Relaxed structures from a DFT study of RuCp2 adsorbed on bare GaN(10-10)

They can include metastable forms and reference structures, such as a clean host or a free molecule. Learned potentials proposed many of the starting structures, and made any amorphous part.

A slab (C10Ga48H10N48Ru), relaxed in r2SCAN+rVV10 with the first 48 atoms held:
117
Lattice="10.8451 0 0 -4.9375 9.0948 0 0 0 30" pbc="T T F"
N 8.517 0.959 5
N 0.464 2.475 5
N 3.256 3.991 5
N 6.048 5.507 5
N -2.005 7.022 5
N 0.787 8.538 5
Ga 1.319 0.9 5.248
Ga 4.111 2.416 5.248
Ga 6.903 3.932 5.249
Ga -1.15 5.448 5.248
Ga 1.642 6.963 5.248
Ga 4.434 8.479 5.248
Ga 6.825 0.746 5.797
Ga -1.228 2.262 5.797
Ga 1.564 3.777 5.797
Ga 4.356 5.293 5.797
Ga -3.697 6.809 5.797
Ga -0.904 8.325 5.797
N 3.105 0.939 5.881
N 5.897 2.455 5.882
N -2.155 3.97 5.882
N 0.637 5.486 5.881
N 3.429 7.002 5.881
N -4.624 8.518 5.881
N 7.118 0.207 7.729
N -0.935 1.723 7.729
N 1.857 3.238 7.729
N 4.649 4.754 7.729
N -3.404 6.27 7.729
N -0.612 7.786 7.729
Ga -0.011 0.02 7.779
Ga 2.781 1.536 7.779
Ga 5.574 3.052 7.779
Ga -2.48 4.567 7.779
Ga 0.313 6.083 7.779
Ga 3.105 7.599 7.779
N 1.699 0.199 8.649
Ga 8.215 1.515 8.622
N 4.491 1.715 8.649
Ga 0.163 3.03 8.622
N 7.283 3.232 8.65
Ga 2.955 4.546 8.622
N -0.769 4.747 8.649
Ga 5.747 6.062 8.622
N 2.023 6.262 8.649
Ga -2.306 7.577 8.622
N 4.815 7.778 8.649
Ga 0.486 9.093 8.622
Ga 1.391 0.768 10.502
N 8.52 0.955 10.473
Ga 4.192 2.268 10.506
N 0.445 2.474 10.489
Ga 6.978 3.794 10.492
N 3.257 3.983 10.479
Ga -1.069 5.299 10.506
N 6.048 5.507 10.479
Ga 1.714 6.832 10.502
N -1.998 7.017 10.479
Ga 4.51 8.34 10.503
N 0.799 8.554 10.49
Ga 1.54 3.806 11.345
Ga 4.331 5.333 11.338
Ga -3.715 6.852 11.338
Ga -0.914 8.361 11.344
Ga 6.849 0.777 11.406
N 3.088 0.964 11.396
Ga 9.579 2.26 11.404
N 5.903 2.481 11.398
N 8.665 3.981 11.397
N 0.626 5.515 11.395
N 3.409 7.031 11.392
N -4.637 8.55 11.391
N 1.865 3.215 13.246
N 4.658 4.717 13.226
N -3.377 6.243 13.226
N -0.595 7.767 13.245
Ga 10.831 0.01 13.309
N 7.166 0.232 13.28
Ga 2.788 1.503 13.322
N 9.866 1.697 13.277
Ga 5.568 3 13.259
Ga -2.433 4.545 13.259
Ga 0.337 6.06 13.321
Ga 3.115 7.597 13.312
Ga 5.381 0.139 13.871
Ga 0.069 3.143 13.871
Ga 2.87 4.698 13.857
Ga 5.681 6.183 13.864
Ga -2.387 7.732 13.857
N 1.683 0.204 14.134
N 4.488 1.708 14.099
N -0.76 4.746 14.097
N 2.028 6.279 14.135
N 4.828 7.757 14.081
N 7.261 3.274 14.165
Ga 8.218 1.517 14.422
C 7.048 3.666 15.571
H 6.499 4.657 15.584
H 10.604 0.008 16.089
H 5.387 2.189 16.114
H -1.662 4.288 16.107
H 3.303 7.801 16.122
C 6.321 2.634 16.424
C 8.309 3.735 16.421
C 9.854 0.083 16.86
C 3.657 8.482 16.88
Ru 8.209 1.577 16.954
C 6.695 2.833 17.78
C 7.946 3.526 17.778
C 9.97 0.813 18.072
C 3.007 8.787 18.103
H -0.039 1.431 18.361
H 2.045 8.413 18.42
H 8.518 3.812 18.649
H 6.152 2.499 18.653
C 8.79 0.575 18.839
H 8.568 1.004 19.805

A slab (C10Ga48H10N48Ru), relaxed in r2SCAN+rVV10 with the first 48 atoms held:
117
Lattice="10.8451 0 0 -4.9375 9.0948 0 0 0 30" pbc="T T F"
N 8.517 0.959 5
N 0.464 2.475 5
N 3.256 3.991 5
N 6.048 5.507 5
N -2.005 7.022 5
N 0.787 8.538 5
Ga 1.319 0.9 5.248
Ga 4.111 2.416 5.248
Ga 6.903 3.932 5.249
Ga -1.15 5.448 5.248
Ga 1.642 6.963 5.248
Ga 4.434 8.479 5.248
Ga 6.825 0.746 5.797
Ga -1.228 2.262 5.797
Ga 1.564 3.777 5.797
Ga 4.356 5.293 5.797
Ga -3.697 6.809 5.797
Ga -0.904 8.325 5.797
N 3.105 0.939 5.881
N 5.897 2.455 5.882
N -2.155 3.97 5.882
N 0.637 5.486 5.881
N 3.429 7.002 5.881
N -4.624 8.518 5.881
N 7.118 0.207 7.729
N -0.935 1.723 7.729
N 1.857 3.238 7.729
N 4.649 4.754 7.729
N -3.404 6.27 7.729
N -0.612 7.786 7.729
Ga -0.011 0.02 7.779
Ga 2.781 1.536 7.779
Ga 5.574 3.052 7.779
Ga -2.48 4.567 7.779
Ga 0.313 6.083 7.779
Ga 3.105 7.599 7.779
N 1.699 0.199 8.649
Ga 8.215 1.515 8.622
N 4.491 1.715 8.649
Ga 0.163 3.03 8.622
N 7.283 3.232 8.65
Ga 2.955 4.546 8.622
N -0.769 4.747 8.649
Ga 5.747 6.062 8.622
N 2.023 6.262 8.649
Ga -2.306 7.577 8.622
N 4.815 7.778 8.649
Ga 0.486 9.093 8.622
Ga 1.394 0.761 10.491
N 8.518 0.951 10.479
Ga 4.191 2.267 10.506
N 0.464 2.475 10.479
Ga 6.975 3.8 10.503
N 3.263 3.986 10.479
Ga -1.074 5.309 10.503
N 6.06 5.523 10.49
Ga 1.714 6.831 10.502
N -2.002 7.018 10.473
Ga 4.516 8.331 10.506
N 0.769 8.537 10.49
Ga 6.801 0.774 11.345
Ga 9.592 2.301 11.338
Ga 1.546 3.82 11.339
Ga 4.347 5.33 11.345
N 3.081 0.949 11.397
N 5.886 2.483 11.396
N 8.67 3.999 11.392
N 0.624 5.518 11.392
Ga -3.673 6.841 11.406
N 3.412 7.027 11.395
Ga -0.943 8.322 11.405
N -4.619 8.544 11.397
N 7.126 0.183 13.246
N 9.919 1.686 13.225
N 1.884 3.211 13.226
N 4.666 4.735 13.245
Ga 2.828 1.512 13.259
Ga 5.598 3.029 13.322
Ga -2.469 4.565 13.311
Ga 0.31 6.073 13.31
N -3.355 6.295 13.28
Ga 3.112 7.566 13.322
N -0.656 7.76 13.278
Ga 5.891 9.063 13.259
Ga 5.33 0.111 13.872
Ga 8.131 1.667 13.857
Ga 0.098 3.151 13.865
Ga 2.874 4.699 13.857
Ga 5.705 6.202 13.871
N 4.501 1.714 14.098
N 7.289 3.248 14.135
N -0.756 4.724 14.081
N 2.007 6.267 14.134
N 4.812 7.771 14.099
N 1.676 0.242 14.164
Ga -2.304 7.58 14.422
C 1.461 0.633 15.57
H 0.911 1.623 15.584
H 3.596 1.256 16.108
H -2.271 4.771 16.112
H 0.089 6.079 16.098
H 5.708 8.249 16.112
C 2.722 0.703 16.421
C -4.202 8.695 16.423
C -1.924 5.449 16.874
C -0.666 6.149 16.865
Ru -2.315 7.638 16.953
C 2.358 0.493 17.778
C -3.83 8.894 17.779
C -2.583 5.748 18.094
C -0.56 6.874 18.08
H 7.3 5.37 18.403
H 0.272 7.494 18.377
H 2.93 0.778 18.649
H -4.373 8.561 18.652
C -1.744 6.631 18.838
H -1.974 7.055 19.805

A slab (C10Ga48H10N48Ru), relaxed in r2SCAN+rVV10 with the first 48 atoms held:
117
Lattice="10.8451 0 0 -4.9375 9.0948 0 0 0 30" pbc="T T F"
N 8.517 0.959 5
N 0.464 2.475 5
N 3.256 3.991 5
N 6.048 5.507 5
N -2.005 7.022 5
N 0.787 8.538 5
Ga 1.319 0.9 5.248
Ga 4.111 2.416 5.248
Ga 6.903 3.932 5.249
Ga -1.15 5.448 5.248
Ga 1.642 6.963 5.248
Ga 4.434 8.479 5.248
Ga 6.825 0.746 5.797
Ga -1.228 2.262 5.797
Ga 1.564 3.777 5.797
Ga 4.356 5.293 5.797
Ga -3.697 6.809 5.797
Ga -0.904 8.325 5.797
N 3.105 0.939 5.881
N 5.897 2.455 5.882
N -2.155 3.97 5.882
N 0.637 5.486 5.881
N 3.429 7.002 5.881
N -4.624 8.518 5.881
N 7.118 0.207 7.729
N -0.935 1.723 7.729
N 1.857 3.238 7.729
N 4.649 4.754 7.729
N -3.404 6.27 7.729
N -0.612 7.786 7.729
Ga -0.011 0.02 7.779
Ga 2.781 1.536 7.779
Ga 5.574 3.052 7.779
Ga -2.48 4.567 7.779
Ga 0.313 6.083 7.779
Ga 3.105 7.599 7.779
N 1.699 0.199 8.649
Ga 8.215 1.515 8.622
N 4.491 1.715 8.649
Ga 0.163 3.03 8.622
N 7.283 3.232 8.65
Ga 2.955 4.546 8.622
N -0.769 4.747 8.649
Ga 5.747 6.062 8.622
N 2.023 6.262 8.649
Ga -2.306 7.577 8.622
N 4.815 7.778 8.649
Ga 0.486 9.093 8.622
Ga 1.398 0.755 10.508
N 8.518 0.956 10.479
Ga 4.186 2.276 10.506
N 0.468 2.473 10.478
Ga 6.98 3.792 10.505
N 3.261 3.994 10.484
Ga -1.073 5.309 10.507
N 6.049 5.503 10.476
Ga 1.721 6.817 10.509
N -2.009 7.02 10.481
Ga 4.513 8.333 10.509
N 0.786 8.532 10.48
Ga 6.806 0.775 11.342
Ga -1.243 2.293 11.34
Ga 1.549 3.812 11.343
Ga -0.926 8.354 11.347
N 3.094 0.966 11.403
N 5.884 2.479 11.397
N -2.167 3.995 11.397
Ga 4.35 5.331 11.365
N 0.62 5.512 11.408
Ga 7.121 6.837 11.361
N 3.413 7.026 11.399
N -4.637 8.545 11.395
N 7.128 0.175 13.237
N -0.917 1.698 13.234
N 1.868 3.215 13.243
N 7.443 6.245 13.232
Ga 2.796 1.505 13.334
Ga 5.588 3.025 13.316
Ga 8.376 4.542 13.315
N 4.672 4.739 13.252
Ga 0.328 6.055 13.341
Ga 3.136 7.565 13.328
N -0.603 7.76 13.251
Ga 5.912 9.075 13.324
Ga 5.341 0.148 13.864
Ga 8.141 1.65 13.853
Ga 0.079 3.179 13.864
Ga 2.882 4.693 13.861
Ga -2.399 7.716 13.875
Ga 5.688 6.187 14.014
N 1.696 0.205 14.136
N 4.492 1.725 14.14
N 7.287 3.223 14.122
N -0.78 4.751 14.148
N 2.025 6.265 14.142
N 4.813 7.79 14.127
H 5.951 4.277 15.905
H -2.493 5.445 16.077
C 6.112 5.287 16.258
C 7.423 5.886 16.417
H 4.08 6.039 16.894
C 5.15 6.18 16.871
C -3.602 7.154 17.051
C 5.853 7.33 17.324
H -2.822 7.864 17.279
H 5.406 8.201 17.777
Ru 6.57 5.55 18.372
H 6.29 2.713 18.978
H 8.749 3.795 19.207
C 6.528 3.655 19.447
C 7.829 4.23 19.566
C 5.59 4.553 20.043
H 4.524 4.402 20.112
C 7.696 5.488 20.23
C 6.311 5.687 20.526
H -2.346 6.167 20.469
H 5.887 6.542 21.029
